Relaxed structures from a DFT study of an ordered monolayer of the phosphonic acid C12H24F3O3P (R-PO(OH)2 → RPO3H* + H*, R = 12,12,12-trifluorododecyl, H* on a surface anion) on bare α-Al2O3(0001)

They can include metastable forms, forms that only their symmetry keeps from distorting, and reference structures, such as a clean host or a free molecule. Many lattices were held, and may come from another functional. Learned potentials proposed many of the starting structures, and made any amorphous part.

A slab (32 Al, 36 C, 9 F, 72 H, 57 O and 3 P atoms), relaxed in rev-vdW-DF2 with the first 20 atoms held:
209
Lattice="5.3897 15.5586 0 -4.4914 1.5559 0 0 0 42" pbc="T T F"
Al -4.49 1.556 1
Al -0.897 4.668 1
Al -1.796 9.335 1
Al 1.797 12.447 1
O -1.574 0.59 1.137
O -3.192 2.625 1.137
O -0.621 3.009 1.137
O -2.472 5.258 1.137
O 0.401 5.737 1.137
O -1.519 7.677 1.137
O 1.121 8.369 1.137
O -0.497 10.404 1.137
O 2.074 10.789 1.137
O 0.223 13.037 1.137
O 3.096 13.516 1.137
O 1.176 15.456 1.137
Al -3.592 4.149 2.002
Al 0.001 7.261 2.002
Al -0.897 11.929 2.002
Al 2.696 15.04 2.002
Al -1.799 2.077 2.295
Al -2.695 6.735 2.312
Al 0.901 9.855 2.305
Al 0.002 14.525 2.289
O -0.222 1.64 3.281
O -2.188 3.681 3.299
O 0.617 4.053 3.309
O -1.106 6.294 3.33
O 1.409 6.776 3.324
O -0.275 8.711 3.307
O 2.482 9.398 3.31
O 0.5 11.446 3.316
O 3.316 11.82 3.309
O 1.572 14.057 3.279
O 4.083 14.551 3.273
O 2.395 16.491 3.263
Al -0.015 0.008 4.144
Al -0.897 4.654 4.214
Al -1.778 9.337 4.187
Al 1.801 12.462 4.187
Al 0.89 2.588 4.646
Al -0.886 11.942 4.643
Al 2.681 15.053 4.608
Al 0.01 7.234 4.654
O -3.372 2.497 5.436
O 1.149 15.633 5.443
O 3.989 16.038 5.42
O -0.618 3.241 5.539
O -2.306 5.159 5.533
O 1.287 8.281 5.523
O -0.682 10.296 5.54
O 2.072 11.017 5.496
O 0.418 12.948 5.544
O 2.862 13.424 5.497
O 0.232 5.597 5.564
O -1.487 7.913 5.558
Al 0.938 9.914 6.425
Al 4.432 13.005 6.412
Al -1.827 2.054 6.466
Al -2.65 6.741 6.48
Al 0.894 17.075 6.69
Al -0.96 4.612 6.843
Al 2.616 7.791 6.791
Al 1.805 12.467 6.823
O -0.462 1.467 7.534
O -3.006 1.133 7.59
O 3.361 12.019 7.614
O 4.285 14.406 7.576
O -2.091 3.532 7.699
O -1.296 6.175 7.685
O 1.525 6.63 7.67
O 2.273 9.315 7.686
O 0.626 11.349 7.719
O -0.296 8.889 7.806
O 0.573 4.063 7.94
O 1.566 14.047 7.859
Al 3.53 10.412 8.216
Al -0.01 7.149 8.299
Al 2.97 15.242 8.294
Al -3.669 3.791 8.36
H -0.05 9.495 8.54
H 1.05 13.931 8.718
H 0.718 4.559 8.801
O 3.58 15.714 9.933
O 0.434 1.586 10.014
O 3.446 10.583 10.043
O -0.04 7.294 10.069
O 0.831 13.886 10.332
O 0.904 4.947 10.503
H 1.797 11.226 10.642
P -0.604 0.685 10.722
P 0.111 12.699 10.938
H 0.918 15.658 10.898
H -2.119 6.042 11.119
P 0.145 6.13 11.085
O 1.072 11.47 11.28
O 1.037 16.54 11.353
O -1.29 5.731 11.627
H -1.709 2.512 11.692
C -1.169 1.651 12.128
H 2.075 7.001 12.065
H 3.147 12.356 12.3
H 0.756 2.605 12.392
H 0.29 8.814 12.413
C 1.072 6.787 12.48
C 3.933 11.617 12.533
H -1.912 1.052 12.683
H 1.305 14.268 12.818
C -0.019 2.136 13.025
H 3.429 10.76 13.01
H 1.205 5.963 13.205
C 0.509 8.036 13.167
C 0.512 13.813 13.436
H -4.033 2.826 13.522
H -0.979 3.995 13.551
H -0.447 7.789 13.665
H 2.45 8.835 13.666
H 3.923 14.102 13.695
H 1.002 13.032 14.044
C -0.478 3.156 14.07
H -3.008 5.607 14.235
C 1.507 8.583 14.191
H 0.746 10.608 14.252
C 4.422 13.348 14.334
H 1.768 16.017 14.51
H -1.243 2.703 14.733
C 0.68 3.697 14.912
H 1.771 7.781 14.908
C 1.016 9.805 14.966
H 3.634 12.926 14.988
C 0.997 15.591 15.181
H -0.205 5.641 15.262
H 2.98 10.604 15.408
H -0.953 0.349 15.461
H -3.358 4.431 15.5
H 0.085 9.549 15.511
H 1.519 14.837 15.803
C 0.269 4.832 15.852
H -2.268 7.315 15.967
C 2.06 10.325 15.958
H 1.282 12.342 16.123
C 4.935 15.138 16.082
H -3.083 2.212 16.282
H -0.517 4.472 16.546
H 2.359 9.502 16.635
C 1.432 5.409 16.661
H 4.146 14.719 16.736
C 1.592 11.517 16.794
C -3.867 1.789 16.941
H 0.544 7.36 16.985
H 3.573 12.299 17.199
H -0.412 2.106 17.273
H -2.591 6.161 17.262
H 0.683 11.235 17.361
H 2.031 16.569 17.545
C 1.021 6.558 17.583
H -1.535 9.083 17.692
C 2.659 12.028 17.764
C 0.101 1.327 17.869
H 1.913 14.055 17.921
H -2.52 3.955 18.03
H 0.236 6.202 18.281
C 2.183 7.143 18.388
H 2.962 11.206 18.44
H -0.673 0.903 18.539
C 2.198 13.225 18.597
C -3.283 3.52 18.707
H 1.268 9.072 18.772
H -1.816 7.893 18.964
H 4.163 14.03 19.035
H 0.205 3.844 19.094
H 1.278 12.955 19.147
H -2.76 2.733 19.282
C 1.753 8.256 19.345
H -0.822 10.814 19.49
C 3.256 13.714 19.587
C 0.711 3.042 19.668
H -1.87 5.6 19.837
H 2.463 15.718 19.832
H 0.976 7.868 20.031
C 2.912 8.823 20.167
H 3.571 12.875 20.232
H -0.058 2.617 20.339
C -2.652 5.198 20.508
C 2.761 14.863 20.468
H 1.992 10.751 20.641
H -1.083 9.562 20.715
H 0.918 5.593 20.855
H 1.858 14.539 21.014
H 4.732 15.68 20.955
H -2.18 4.402 21.108
C 2.437 9.886 21.16
F 0.113 12.46 21.298
C 1.341 4.754 21.432
C 3.827 15.314 21.469
F -0.978 7.31 21.565
F -2.457 1.969 21.656
H 1.665 9.478 21.834
C 3.541 10.412 22.039
H 0.549 4.387 22.106
H 4.136 14.479 22.12
C -2.063 6.875 22.308
C -2.035 0.863 22.374
F 3.127 11.441 22.834
F -0.426 11.008 22.856
F 2.007 6.395 23.032
F 2.294 16.046 23.149
F -1.056 1.304 23.213
F -1.57 5.957 23.191

A slab (24 Al, 24 C, 6 F, 48 H, 42 O and 2 P atoms), relaxed in rev-vdW-DF2 with the first 15 atoms held:
146
Lattice="1.7966 12.4468 0 -4.4914 1.5559 0 0 0 42" pbc="T T F"
Al -4.49 1.556 1
Al -0.897 4.668 1
Al -1.796 9.335 1
O -1.574 0.59 1.137
O -3.192 2.625 1.137
O -0.621 3.009 1.137
O -2.472 5.258 1.137
O 0.401 5.737 1.137
O -1.519 7.677 1.137
O 1.121 8.369 1.137
O -0.498 10.404 1.137
O -2.417 12.344 1.137
Al -3.592 4.149 2.002
Al 0.001 7.261 2.002
Al -0.897 11.929 2.002
Al -1.793 2.081 2.298
Al -2.695 6.739 2.303
Al 0.898 9.851 2.299
O -0.218 1.621 3.288
O -2.192 3.668 3.3
O -3.876 5.6 3.293
O -1.113 6.292 3.301
O -3.093 8.335 3.295
O -0.283 8.719 3.296
O -2.01 10.959 3.308
O 0.5 11.445 3.304
O -1.179 13.379 3.307
Al -0.005 0.017 4.168
Al -0.891 4.668 4.208
Al -1.799 9.32 4.168
Al -3.573 4.174 4.636
Al -0.015 7.229 4.644
Al -0.891 11.941 4.637
O -3.381 2.512 5.492
O -0.612 3.202 5.491
O -2.271 5.159 5.502
O 0.231 5.61 5.505
O -1.507 7.913 5.52
O -3.211 9.834 5.481
O -0.691 10.316 5.538
O -2.431 12.562 5.504
O 0.428 12.919 5.522
Al -1.795 2.101 6.418
Al 0.888 9.859 6.371
Al -2.693 6.722 6.555
Al -4.409 1.549 6.761
Al -0.89 4.658 6.823
Al -1.859 9.335 6.752
O -2.056 3.527 7.626
O -2.944 8.25 7.642
O -2.265 10.911 7.639
H -1.545 11.586 7.629
O -2.918 1.056 7.659
O -0.408 1.517 7.736
O -3.866 5.759 7.696
O -1.275 6.201 7.691
O -0.302 8.918 7.738
O 0.64 11.438 7.797
Al -3.535 4.166 8.29
Al 0.023 7.151 8.305
H 1.116 11.011 8.547
H -0.372 9.453 8.617
Al -1.669 0.772 8.886
O -3.6 3.789 10.05
O 1.377 12.482 9.994
O 0.248 7.433 10.052
O -0.462 9.871 10.137
O -2.428 1.535 10.366
P -3.719 2.345 10.619
H -1.911 10.36 10.658
P 0.29 8.751 10.868
O -2.712 10.709 11.188
H -2.362 7.744 11.631
H -1.271 6.45 12.126
H 0.59 12.006 12.177
C -4.067 2.506 12.389
C -1.639 7.451 12.414
H -0.123 1.906 12.47
C -0.464 8.435 12.466
H -3.118 2.624 12.942
H -0.795 9.411 12.857
C 1.354 12.248 12.935
H 0.38 4.829 13.048
H 0.319 8.062 13.147
H -2.526 12.89 13.051
H -2.924 5.316 13.806
C -2.333 7.395 13.771
H -1.03 11.304 13.771
C -3.399 6.312 13.893
H -2.783 8.382 13.989
H -1.718 1.08 14.127
C 0.633 12.577 14.246
H -1.342 3.634 14.63
H -1.575 7.242 14.565
C -0.346 11.465 14.628
H 0.212 10.517 14.755
H -0.439 0.299 15.067
C 0.342 4.863 15.218
H -0.198 5.828 15.25
H -2.804 10.421 15.256
H -0.089 2.768 15.531
C -0.64 3.727 15.483
H -1.757 12.66 15.756
C -1.191 11.717 15.876
H -3.418 6.462 16.05
C -2.168 10.571 16.151
H -3.057 2.592 16.3
H -1.6 9.628 16.274
H -2.02 4.865 16.693
C -1.426 3.935 16.774
H -0.186 7.927 16.756
H -0.538 11.864 16.757
C -2.35 2.775 17.133
H -1.756 1.846 17.233
H 0.852 10.168 17.243
C -3.059 10.79 17.372
H -0.717 4.104 17.608
C 0.469 8.076 17.637
H -3.448 8.691 17.743
H -0.289 0.129 18.045
H -3.732 3.951 18.306
H -2.429 10.951 18.267
C -3.127 3.033 18.422
H -2.044 6.997 18.356
C -4.032 1.875 18.835
H -0.97 9.229 18.769
C -0.389 8.296 18.883
H -1.642 13.397 18.932
H -2.412 3.252 19.239
C -1.336 7.137 19.193
H -0.767 6.197 19.28
F -0.273 11.571 19.703
H 0.274 8.472 19.753
F 0.578 4.363 19.904
H -0.901 1.5 20.071
C -0.252 0.611 20.158
H -2.747 8.287 20.398
C -2.112 7.389 20.488
C 0.682 11.921 20.635
C -3.009 6.25 20.893
F 1.399 10.783 20.889
H -4.015 2.375 20.96
F -2.314 5.104 21.17
H -1.422 7.56 21.331
F 0.008 12.23 21.782
F -3.745 6.547 22.004

A slab (24 Al, 24 C, 6 F, 48 H, 42 O and 2 P atoms), relaxed in rev-vdW-DF2 with the first 15 atoms held:
146
Lattice="1.7966 12.4468 0 -4.4914 1.5559 0 0 0 42" pbc="T T F"
Al -4.49 1.556 1
Al -0.897 4.668 1
Al -1.796 9.335 1
O -1.574 0.59 1.137
O -3.192 2.625 1.137
O -0.621 3.009 1.137
O -2.472 5.258 1.137
O 0.401 5.737 1.137
O -1.519 7.677 1.137
O 1.121 8.369 1.137
O -0.498 10.404 1.137
O -2.417 12.344 1.137
Al -3.592 4.149 2.002
Al 0.001 7.261 2.002
Al -0.897 11.929 2.002
Al -1.797 2.075 2.298
Al -2.695 6.742 2.295
Al 0.901 9.855 2.305
O -0.223 1.621 3.299
O -2.196 3.666 3.278
O -3.883 5.597 3.283
O -1.116 6.3 3.289
O -3.087 8.346 3.3
O -0.271 8.724 3.312
O -2.006 10.957 3.314
O 0.499 11.44 3.311
O -1.182 13.373 3.305
Al -0.907 4.667 4.15
Al -1.79 9.34 4.198
Al -2.694 13.999 4.187
Al -3.612 4.142 4.634
Al 0.02 7.262 4.634
Al -0.899 11.941 4.66
O -1.365 0.475 5.509
O -3.356 2.518 5.474
O -0.641 3.237 5.513
O -2.306 5.142 5.456
O 0.234 5.611 5.454
O -1.5 7.918 5.479
O -3.159 9.83 5.536
O -2.435 12.539 5.53
O -0.694 10.312 5.581
Al -2.672 6.755 6.383
Al 0.881 9.842 6.412
Al -1.784 2.052 6.485
Al -0.948 4.673 6.712
Al -4.451 1.666 6.78
Al -1.734 9.271 6.85
O -1.31 6.216 7.497
O -2.95 1.128 7.582
O -0.371 1.633 7.672
O -2.132 3.59 7.727
O -3.859 5.769 7.666
O -2.941 8.219 7.671
O 0.619 11.366 7.723
O -0.181 8.83 7.76
O -2.058 10.886 7.861
Al -0.051 7.109 8.269
H -3.598 6.359 8.416
H -1.584 3.312 8.527
H 1.167 11.074 8.526
H -2.699 10.66 8.571
Al -0.837 12.25 8.638
Al -3.75 4.1 8.821
O -2.314 12.564 9.743
O -0.579 3.558 9.796
O -2.522 5.103 9.927
O -0.168 6.178 9.859
O -3.733 2.671 10.079
O 0.212 12.465 10.11
P -1.046 4.952 10.316
P 1.721 12.342 10.448
H 1.334 9.934 11.796
H -1.384 2.808 12.137
C -0.85 4.895 12.109
C -2.61 13.539 12.202
H 0.239 4.81 12.284
H -1.524 13.441 12.373
H -1.176 5.864 12.53
C 1.16 10.682 12.589
H 0.067 10.852 12.617
C -1.594 3.712 12.738
H -2.685 3.878 12.659
H -0.261 0.404 12.79
H -3.102 9.593 13.292
C -2.851 11.646 13.914
H -1.745 11.614 13.91
H -1.77 1.373 14.034
C -1.201 3.443 14.194
H 0.001 8.689 14.172
C 1.109 8.676 14.153
H -0.103 3.297 14.251
C -1.903 2.205 14.754
H -2.996 2.384 14.797
H -1.423 4.327 14.823
H -2.972 7.54 14.79
H 1.361 10.749 14.759
C -2.856 9.603 15.441
H -1.749 9.645 15.44
H 0.081 6.551 15.646
C -3.303 8.156 15.649
H -0.07 12.11 15.717
H -0.305 1.622 16.09
C -1.407 1.731 16.121
H -3.176 10.213 16.309
H -2.973 5.461 16.402
C -0.236 12.843 16.532
H -1.336 12.957 16.607
H -1.615 2.499 16.891
C -2.772 7.555 16.949
H -1.664 7.569 16.934
C -3.262 6.135 17.233
H 0.121 4.577 17.251
H -0.022 10.186 17.354
H -3.068 8.208 17.795
H 1.411 12.197 17.778
C 0.308 12.271 17.839
C -0.268 10.892 18.172
H -1.375 10.951 18.194
H -3.173 3.484 18.282
H -1.632 5.463 18.492
C -2.728 5.598 18.56
H 0.095 12.967 18.669
H 0.013 2.861 19.024
C -3.381 4.29 19.008
H 0.006 8.23 18.99
H -2.889 6.358 19.343
C 0.236 10.327 19.5
H 1.342 10.305 19.493
H -1.406 8.938 19.782
C -0.301 8.924 19.793
F -3.414 1.551 20.116
H -0.045 11.014 20.32
H -1.817 3.661 20.404
C -2.899 3.873 20.401
F -0.09 6.084 20.573
C -3.593 2.647 20.929
F -0.46 1.27 21.035
H -3.073 4.681 21.131
C 0.189 8.395 21.143
H -3.203 9.852 21.154
C -0.381 7.051 21.509
F -1.749 7.082 21.613
H -0.085 9.082 21.961
F -3.148 2.29 22.168
F 0.093 6.594 22.703

A slab (24 Al, 24 C, 6 F, 48 H, 42 O and 2 P atoms), relaxed in rev-vdW-DF2 with the first 15 atoms held:
146
Lattice="1.7966 12.4468 0 -4.4914 1.5559 0 0 0 42" pbc="T T F"
Al -4.49 1.556 1
Al -0.897 4.668 1
Al -1.796 9.335 1
O -1.574 0.59 1.137
O -3.192 2.625 1.137
O -0.621 3.009 1.137
O -2.472 5.258 1.137
O 0.401 5.737 1.137
O -1.519 7.677 1.137
O 1.121 8.369 1.137
O -0.498 10.404 1.137
O -2.417 12.344 1.137
Al -3.592 4.149 2.002
Al 0.001 7.261 2.002
Al -0.897 11.929 2.002
Al -1.795 2.073 2.299
Al -2.695 6.742 2.297
Al 0.9 9.857 2.299
O -0.207 1.612 3.306
O -2.193 3.656 3.291
O -3.872 5.604 3.288
O -1.116 6.296 3.299
O -3.096 8.345 3.293
O -0.288 8.717 3.314
O -2.019 10.969 3.295
O 0.51 11.446 3.312
O -1.177 13.377 3.303
Al -0.892 4.659 4.176
Al -1.814 9.354 4.177
Al -2.683 13.997 4.207
Al -3.587 4.113 4.628
Al -0.013 7.282 4.639
Al -0.88 11.946 4.639
O -2.279 5.126 5.448
O -1.38 0.503 5.515
O -3.347 2.475 5.535
O -0.598 3.238 5.475
O 0.204 5.666 5.504
O -1.58 7.886 5.511
O -3.169 9.815 5.521
O -0.703 10.306 5.485
O -2.378 12.556 5.55
Al -2.742 6.655 6.341
Al 0.884 9.882 6.416
Al -1.721 2.122 6.474
Al -0.003 0.014 6.827
Al -0.908 4.693 6.814
Al -1.762 9.311 6.777
H -0.63 6.925 7.549
O -0.208 8.873 7.538
O -2.065 3.577 7.636
O -3.849 5.85 7.61
O -1.377 6.291 7.611
O 0.652 11.327 7.609
O -0.363 1.566 7.658
O -2.231 10.819 7.811
O -2.977 1.039 7.916
O -2.979 8.417 7.998
Al -3.601 4.225 8.212
Al -0.818 11.754 8.4
H -2.557 7.744 8.578
H -2.835 1.569 8.8
Al 0.854 8.416 8.886
O -3.56 4.302 10.013
O -0.603 8.619 9.992
O -0.604 11.205 10.097
O -2.615 1.936 10.301
O -2.712 9.874 10.442
H -0.472 3.525 10.609
P -1.188 9.87 10.655
P -2.673 3.328 10.873
O -1.242 4.002 11.039
H -0.901 7.587 12.171
C -0.855 9.731 12.414
H 0.131 1.39 12.496
C -3.381 3.456 12.529
H 0.233 9.886 12.532
H -3.583 4.533 12.673
H -2.021 0.955 12.897
H -2.353 8.24 12.942
C -1.251 8.328 12.911
H -1.372 10.54 12.959
H -1.487 3.343 13.567
C -2.507 2.932 13.674
C -2.438 1.41 13.816
H -0.435 5.881 13.76
H -1.668 13.451 13.91
H 0.435 8.206 14.248
C -0.647 7.969 14.267
H 0.684 11.442 14.435
H -2.899 3.35 14.621
C -0.813 6.486 14.608
H -1.889 6.237 14.701
H -0.586 1.41 14.934
C -1.612 1.012 15.042
H -1.082 8.597 15.07
H 0.279 4.024 15.334
C 0.254 11.958 15.315
H -0.772 11.555 15.43
H -3.506 7.956 15.796
H -2.031 1.52 15.935
C -0.074 6.087 15.884
H -2.955 11.138 15.982
C -0.123 4.592 16.197
H -1.175 4.266 16.308
H -2.385 13.558 16.433
C 1.076 11.617 16.558
H -0.481 6.657 16.743
H -3.412 3.722 16.942
C 1.127 10.12 16.861
H 0.095 9.74 16.988
H -2.782 6.128 17.339
H 0.659 12.152 17.433
C -3.828 5.785 17.455
H -2.131 9.281 17.501
C -3.833 4.295 17.792
H -0.386 2.386 17.901
H -1.502 11.68 17.972
C -2.54 11.322 18.099
H 0.254 4.796 18.316
C -2.533 9.82 18.383
H 0.913 7.915 18.493
H -2.572 1.914 18.581
H -2.007 4.333 18.955
H -1.375 7.349 19.048
H -2.94 11.859 18.979
C -3.048 3.972 19.063
C -3.041 2.482 19.405
H -4.076 2.113 19.487
H -0.684 9.707 19.519
C -1.744 9.419 19.63
H -3.471 4.544 19.911
H -2.906 7.599 19.915
C -1.85 7.912 19.87
F 0.003 12.382 20.128
H -2.128 9.966 20.506
H -1.237 2.507 20.636
C -2.295 2.203 20.711
C -0.517 13.198 21.113
F -1.22 6.062 21.231
C -1.214 7.44 21.151
F 0.099 7.823 21.255
F -1.779 12.739 21.362
H -2.738 2.77 21.546
F 0.224 12.97 22.237
F -1.849 7.902 22.261

A slab (24 Al, 24 C, 6 F, 48 H, 42 O and 2 P atoms), relaxed in rev-vdW-DF2 with the first 15 atoms held:
146
Lattice="1.7966 12.4468 0 -4.4914 1.5559 0 0 0 42" pbc="T T F"
Al -4.49 1.556 1
Al -0.897 4.668 1
Al -1.796 9.335 1
O -1.574 0.59 1.137
O -3.192 2.625 1.137
O -0.621 3.009 1.137
O -2.472 5.258 1.137
O 0.401 5.737 1.137
O -1.519 7.677 1.137
O 1.121 8.369 1.137
O -0.498 10.404 1.137
O -2.417 12.344 1.137
Al -3.592 4.149 2.002
Al 0.001 7.261 2.002
Al -0.897 11.929 2.002
Al -1.794 2.075 2.294
Al -2.697 6.744 2.297
Al 0.9 9.851 2.309
O -0.218 1.611 3.289
O -2.202 3.659 3.283
O -3.89 5.599 3.276
O -1.12 6.303 3.291
O -3.088 8.34 3.302
O -0.283 8.715 3.308
O -2.004 10.955 3.316
O 0.506 11.448 3.322
O -1.166 13.381 3.311
Al -4.475 1.566 4.197
Al -0.912 4.67 4.157
Al -1.796 9.329 4.202
Al -3.606 4.156 4.62
Al -0.012 7.25 4.641
Al -0.87 11.926 4.647
O -2.293 5.143 5.441
O -3.424 2.535 5.525
O -0.643 3.178 5.473
O 0.221 5.608 5.455
O -3.208 9.822 5.516
O -2.398 12.574 5.483
O -1.366 0.5 5.559
O -1.513 7.91 5.554
O -0.671 10.27 5.551
Al -1.866 2.099 6.435
Al 0.967 9.895 6.387
Al -2.719 6.718 6.471
Al -0.896 4.621 6.716
Al -1.866 9.304 6.83
Al -2.679 13.992 6.847
O -2.911 1.091 7.632
O -1.993 3.507 7.605
O 0.602 4.233 7.609
O -1.349 6.144 7.564
O -2.231 10.857 7.647
O -2.98 8.206 7.71
O 0.627 11.293 7.672
O -0.195 1.544 7.989
O -0.35 8.758 7.974
Al -0.95 11.907 8.204
Al -3.318 4.333 8.321
Al -0.067 6.966 8.33
H 0.088 9.414 8.56
H -0.617 1.282 8.863
O -2.654 4.888 9.939
O -1.029 11.895 9.987
O -0.414 6.363 10.051
O -0.712 0.814 10.537
P -1.737 5.834 10.715
H -3.393 7.336 10.703
P -0.249 12.717 11.039
H -3.814 1.724 11.069
O -2.548 7.11 11.191
O -2.98 1.425 11.581
H -0.597 4.12 11.825
H 0.73 10.833 12.028
H -1.87 10.585 12.091
C -1.22 4.958 12.193
H -3.138 3.962 12.329
C 0.024 11.59 12.419
H -0.564 5.616 12.79
C -1.247 10.91 12.944
C -2.397 4.409 13.014
H -0.371 8.954 13.217
H 0.557 12.13 13.222
H -1.392 2.557 13.451
H -2.9 5.238 13.545
H -1.847 11.642 13.516
H -2.844 8.715 13.582
C -0.932 9.696 13.819
H -3.849 2.328 13.945
C -1.953 3.331 14.005
C -2.177 9.031 14.407
H -0.254 9.998 14.643
C -3.137 2.674 14.716
H -1.249 3.76 14.746
H -1.308 7.067 14.679
H -2.744 9.773 15.003
H -0.386 13.2 14.979
H 0.717 5.289 15.158
H -3.677 3.425 15.325
C -1.844 7.824 15.284
H 1.636 11.371 15.459
C -2.741 1.486 15.593
C -3.064 7.178 15.941
H -1.131 8.134 16.075
H -2.162 5.233 16.239
C -2.138 13.234 16.246
H -2.033 1.818 16.379
H -1.22 11.283 16.425
H 0.884 6.382 16.536
H -0.126 3.435 16.767
C -2.698 5.994 16.837
H -2.687 13.955 16.884
H 0.834 9.447 17.003
C -1.741 12.013 17.076
C -3.897 5.346 17.531
H -1.973 6.331 17.605
H -3.003 3.398 17.825
C -2.921 11.327 17.767
H -0.999 12.315 17.84
H -2.004 9.376 17.969
H 0.053 4.549 18.124
C -3.495 4.18 18.435
H 1.04 10.503 18.405
H -0.946 1.656 18.5
H 0.046 7.606 18.617
C -2.503 10.125 18.615
C -0.173 2.012 19.206
H -2.735 4.526 19.158
C 0.817 7.913 19.348
H -1.746 10.447 19.355
H -3.76 1.597 19.476
H -2.788 7.478 19.495
H -0.644 2.787 19.835
H 0.345 8.651 20.021
C -4.196 2.407 20.085
F -0.901 5.683 20.111
F -0.043 12.211 20.124
C -3.221 8.249 20.154
H -3.417 2.739 20.792
C 0.159 6.035 20.928
H -2.444 8.523 20.887
C 0.993 12.686 20.91
F 0.563 4.886 21.543
F 1.43 11.623 21.644
F -1.367 1.129 21.781
F -0.366 6.847 21.894

A slab (16 Al, 12 C, 3 F, 24 H, 27 O and 1 P atoms), relaxed in rev-vdW-DF2 with the first 10 atoms held:
83
Lattice="2.6948 7.7793 0 -4.4914 1.5559 0 0 0 42" pbc="T T F"
Al -4.49 1.556 1
Al -0.897 4.668 1
O -1.574 0.59 1.137
O -3.192 2.625 1.137
O -0.621 3.009 1.137
O -2.472 5.258 1.137
O 0.401 5.737 1.137
O -1.519 7.677 1.137
Al -3.592 4.149 2.002
Al 0.001 7.261 2.002
Al -1.796 2.076 2.298
Al -2.692 6.742 2.301
O -0.217 1.621 3.294
O -2.191 3.665 3.292
O 0.617 4.049 3.295
O -1.109 6.295 3.304
O 1.401 6.781 3.3
O -0.281 8.712 3.313
Al -0.009 0.004 4.182
Al -0.895 4.666 4.188
Al -3.586 4.145 4.62
Al 0.008 7.274 4.652
O -1.36 0.478 5.528
O -3.372 2.513 5.492
O -0.599 3.223 5.493
O -2.27 5.142 5.463
O 0.226 5.649 5.523
O -1.543 7.886 5.525
Al -1.788 2.113 6.429
Al -2.712 6.674 6.394
Al -4.397 1.536 6.778
Al -0.873 4.686 6.827
O -2.883 1.091 7.65
O -2.038 3.584 7.625
O -1.336 6.28 7.642
H -0.591 6.924 7.619
O -0.379 1.544 7.728
O 0.666 4.26 7.66
O 1.537 6.856 7.9
Al -3.532 4.206 8.277
H 1.97 6.26 8.551
Al -1.615 0.758 8.88
O -3.614 3.879 10.036
O 2.294 7.887 10.132
O -2.372 1.651 10.254
P -3.646 2.433 10.617
C -3.624 2.595 12.409
H 2.168 6.369 12.439
H -2.848 3.355 12.61
H 0.177 8.522 12.573
H -0.098 1.467 12.732
C -3.296 1.283 13.14
H -0.721 6.253 13.29
C -1.79 8.129 13.386
H 1.336 4.12 13.737
C -1.328 6.817 14.024
H -2.845 1.53 14.116
H 1.973 7.078 14.052
H -1.417 4.022 14.404
C -2.449 5.922 14.554
H -0.64 7.049 14.863
H -3.739 3.486 15.203
C -1.905 4.638 15.186
H 1.451 4.926 15.305
H -1.722 2.012 15.863
C -2.952 3.797 15.916
H -1.099 4.9 15.895
H -1.412 9.101 16.345
C -2.352 2.561 16.591
H -3.461 4.418 16.677
H 0.524 7.617 17.02
C -3.406 1.609 17.155
H -1.669 2.88 17.4
H -1.857 6.869 17.426
C -0.109 8.124 17.771
H -4.015 2.138 17.912
F 0.131 5.187 17.969
C -1.194 7.162 18.257
H 0.552 8.401 18.611
C -0.659 5.89 18.855
H -1.828 7.632 19.027
F -1.658 5.036 19.234
F 0.118 6.111 19.961

A slab (16 Al, 12 C, 3 F, 24 H, 27 O and 1 P atoms), relaxed in rev-vdW-DF2 with the first 10 atoms held:
83
Lattice="2.6948 7.7793 0 -4.4914 1.5559 0 0 0 42" pbc="T T F"
Al -4.49 1.556 1
Al -0.897 4.668 1
O -1.574 0.59 1.137
O -3.192 2.625 1.137
O -0.621 3.009 1.137
O -2.472 5.258 1.137
O 0.401 5.737 1.137
O -1.519 7.677 1.137
Al -3.592 4.149 2.002
Al 0.001 7.261 2.002
Al -1.796 2.076 2.298
Al -2.692 6.742 2.3
O -0.218 1.621 3.294
O -2.192 3.665 3.291
O 0.617 4.049 3.294
O -1.11 6.295 3.304
O 1.401 6.781 3.301
O -0.281 8.712 3.313
Al -0.009 0.004 4.182
Al -0.896 4.666 4.187
Al -3.587 4.145 4.62
Al 0.008 7.273 4.653
O -1.363 0.479 5.53
O -3.375 2.513 5.494
O -0.6 3.223 5.49
O -2.27 5.144 5.461
O 0.226 5.648 5.522
O -1.542 7.887 5.527
Al -1.789 2.113 6.429
Al -2.711 6.676 6.396
Al -4.402 1.537 6.78
Al -0.87 4.686 6.824
O -2.034 3.582 7.618
O -1.336 6.278 7.643
H -0.59 6.919 7.623
O -2.89 1.102 7.663
O -0.387 1.545 7.729
O 0.667 4.256 7.659
O 1.527 6.851 7.887
Al -3.529 4.199 8.267
H 1.96 6.264 8.547
Al -1.624 0.759 8.887
O -3.575 3.848 10.017
O 2.304 7.872 10.095
O -2.376 1.6 10.315
P -3.65 2.413 10.618
C -3.8 2.646 12.401
H -0.8 7.612 12.367
H 0.181 2.062 12.511
H 1.66 7.589 12.569
H -2.784 2.762 12.816
C 2.593 7.774 13.126
C -1.157 8.01 13.336
H 1.587 5.184 13.364
H -0.915 5.192 13.532
H -0.253 8.191 13.948
C -2.048 6.977 14.024
H -0.402 0.388 14.115
C -1.346 5.681 14.428
H -3.131 4.467 14.482
H -1.225 2.862 14.788
H 2.002 5.879 14.933
H -0.486 5.919 15.083
C -2.288 4.72 15.151
C -1.632 3.431 15.649
H -3.498 2.352 15.809
H -1.654 0.649 16.036
H -2.738 5.243 16.014
H -0.763 3.678 16.288
C -2.607 2.554 16.434
C -2.023 1.223 16.908
H -1.246 8.013 17.029
H 0.473 6.191 17.214
H -2.972 3.124 17.31
H -1.144 1.41 17.552
C -0.357 8.161 17.667
C 0.19 6.797 18.092
F -1.99 5.813 18.206
H -0.694 8.716 18.56
H 1.088 6.903 18.722
C -0.806 5.989 18.885
F -0.344 4.738 19.18
F -1.13 6.589 20.072
